Relaxed point defects in SiPN3 (Cc)

Each is one defect in a periodic cell, named by the atoms that it adds and removes. Nearby atoms may have rearranged, and its site needn't be the most stable one. Unless it was free, the lattice is the bulk crystal's, which may come from another functional.

Si in place of one P atom (N120P39Si41, charge -1), relaxed in r2SCAN:
200
Lattice="-0.0435 -10.521 -9.3538 -9.1635 5.2605 -9.396 13.6584 -2.6302 -4.6135" pbc="T T T"
P 2.962 -7.045 -22.059
N 2.505 -7.277 -20.461
N -0.127 -6.464 -20.05
Si 5.995 -8.734 -19.662
P -1.591 -6.108 -19.736
Si 1.421 -6.096 -19.671
N -2.027 -5.914 -18.171
N 2.515 -8.496 -18.125
N -7.201 -5.953 -18.06
N -2.731 -3.296 -18.056
N 2.605 -3.246 -18.118
N 6.474 -8.586 -17.997
N 1.918 -5.958 -18.014
N -0.034 -3.941 -17.752
N -4.666 -6.679 -17.69
N 9.005 -9.305 -17.623
N 4.446 -6.677 -17.65
P 7.545 -9.676 -17.367
Si -3.09 -7.031 -17.375
P 2.982 -7.042 -17.39
Si -7.668 -4.401 -17.385
Si -1.548 -4.384 -17.414
Si 1.454 -4.381 -17.355
P 3.002 -1.786 -17.391
Si 6.007 -7.036 -17.321
N 7.087 -9.911 -15.767
N 2.529 -7.279 -15.789
N 7.085 -4.647 -15.766
N -6.591 -2.018 -15.826
N 2.532 -2.023 -15.791
N -2.638 -7.187 -15.697
N 6.478 -7.186 -15.656
N -7.198 -4.553 -15.72
N -2.008 -4.648 -15.738
N 1.934 -4.562 -15.679
N -2.648 -1.933 -15.702
N 4.45 -9.103 -15.31
N -0.112 -6.493 -15.311
N -4.664 -3.84 -15.34
N 4.457 -3.838 -15.305
N -0.11 -1.211 -15.326
P 2.99 -8.724 -15.051
P -1.571 -6.081 -15.059
P -6.12 -3.466 -15.091
P 2.993 -3.474 -15.051
P -1.575 -0.852 -15.078
Si 10.574 -11.372 -14.954
Si 6.014 -8.739 -14.982
Si 1.446 -6.104 -15.01
P 7.549 -6.095 -15.028
Si -3.088 -3.498 -15.021
Si 6.017 -3.471 -14.981
Si 1.454 -0.855 -15.008
Si -7.657 -0.843 -15.05
N 2.531 -8.489 -13.451
N -6.583 -3.231 -13.489
N -2.022 -0.613 -13.471
N 7.099 -11.127 -13.432
N -2.633 -8.594 -13.358
N -2.01 -5.882 -13.437
N 7.093 -5.859 -13.431
N 2.537 -3.234 -13.448
N -7.196 -0.694 -13.38
N -2.63 1.923 -13.369
N 2.538 2.025 -13.446
N 11.051 -11.22 -13.292
N 6.491 -8.588 -13.322
N 1.924 -5.953 -13.341
N -2.646 -3.334 -13.341
N 6.492 -3.32 -13.317
N 1.928 -0.7 -13.341
N -0.1 -9.308 -12.996
N 4.458 -6.668 -12.981
N -0.104 -4.033 -12.977
N 9.023 -4.04 -12.952
N -4.66 -1.404 -13.007
N 4.463 -1.409 -12.972
N -0.099 1.211 -12.993
N 13.588 -11.937 -12.928
N 9.021 -9.306 -12.944
P -6.119 -1.782 -12.752
Si 1.463 -9.665 -12.667
P 7.559 -9.679 -12.678
Si -3.091 -7.043 -12.676
P 2.997 -7.037 -12.714
Si 6.022 -7.037 -12.65
P -1.563 -4.421 -12.725
Si 1.459 -4.404 -12.666
P 7.562 -4.413 -12.69
Si -3.098 -1.782 -12.683
P 3.003 -1.786 -12.714
P -1.559 0.835 -12.734
Si -7.649 0.863 -12.707
Si 1.464 0.851 -12.667
Si 10.583 -9.67 -12.61
Si 6.027 -1.769 -12.645
N -6.566 3.247 -11.154
N 7.091 -9.917 -11.092
N 2.539 -7.272 -11.113
N 11.673 -7.279 -11.066
N -2.015 -4.652 -11.12
N 7.105 -4.646 -11.093
N 2.548 -2.019 -11.112
N -2.012 0.6 -11.132
N 7.114 0.615 -11.089
N 1.93 -9.81 -11
N 11.081 -9.816 -10.956
N -2.625 -7.191 -11.009
N 6.499 -7.181 -10.996
N 1.937 -4.554 -10.999
N -2.621 -1.932 -11.016
N 6.5 -1.922 -10.981
N -7.176 0.708 -11.043
N 1.94 0.705 -11.002
N -2.611 3.316 -11.038
N 4.463 -9.088 -10.684
N -0.094 -6.474 -10.652
N -4.65 -3.842 -10.673
N -0.085 -1.216 -10.656
N -4.646 1.416 -10.682
N 9.032 -6.456 -10.627
N 4.473 -3.837 -10.635
N 4.474 1.422 -10.633
P 3.014 -8.721 -10.381
P -1.553 -6.1 -10.385
P 7.569 -6.102 -10.356
P 3.012 -3.467 -10.373
P -1.547 -0.845 -10.392
P 7.578 -0.836 -10.354
P -6.103 1.796 -10.416
Si -3.082 1.78 -10.35
P 3.012 1.797 -10.372
Si -7.641 4.418 -10.368
Si 6.023 -8.73 -10.3
P 12.156 -8.728 -10.331
Si 1.467 -6.104 -10.326
Si 10.593 -6.116 -10.28
Si -3.088 -3.481 -10.342
Si 6.036 -3.475 -10.308
Si 1.475 -0.846 -10.328
N 2.573 -8.489 -8.772
N -2.001 -5.867 -8.784
N 7.115 -5.862 -8.757
N 2.557 -3.234 -8.772
N -1.994 -0.617 -8.789
N 7.119 -0.602 -8.753
N -6.559 2.033 -8.816
N 1.93 -5.959 -8.66
N -2.62 -3.332 -8.676
N 1.95 -0.697 -8.663
N -2.619 1.911 -8.682
N 11.072 -5.97 -8.618
N 6.515 -3.325 -8.645
N 4.467 -6.6 -8.278
N -0.081 -4.031 -8.317
N 9.047 -4.049 -8.277
N 4.486 -1.411 -8.299
N -0.078 1.216 -8.321
P -1.539 -4.416 -8.053
P -1.538 0.839 -8.057
P -6.081 3.48 -8.076
P 3.023 -7.03 -8.031
Si 6.024 -7.042 -7.981
Si 1.48 -4.405 -7.988
P 7.585 -4.423 -8.019
Si -3.075 -1.78 -8.004
P 3.025 -1.784 -8.037
Si 6.049 -1.777 -7.97
Si 1.484 0.855 -7.99
Si 10.608 -4.417 -7.946
N -1.987 0.606 -6.453
N 7.129 -4.657 -6.418
N 2.573 -2.016 -6.436
N 11.691 -2.024 -6.389
N 1.967 -4.55 -6.326
N 11.086 -4.561 -6.281
N -2.596 -1.931 -6.341
N 6.523 -1.928 -6.306
N 1.959 0.706 -6.325
N -0.047 -6.465 -6.016
N 4.499 -3.839 -5.966
N -0.062 -1.213 -5.977
N -4.622 1.415 -5.995
N 9.056 -1.217 -5.934
P 3.042 -3.464 -5.698
P 12.157 -3.472 -5.651
P -1.524 -0.841 -5.715
Si 1.499 -0.845 -5.65
P 7.597 -0.84 -5.675
Si -3.058 1.79 -5.675
Si 6.063 -3.483 -5.637
N 2.592 -3.232 -4.096
N -1.978 -0.611 -4.114
N 1.979 -0.695 -3.987
N -0.04 -3.999 -3.63
N 4.514 -1.411 -3.625
P 3.055 -1.782 -3.359
P -1.516 0.84 -3.378
Si 6.077 -1.785 -3.295
N -0.04 -1.214 -1.295
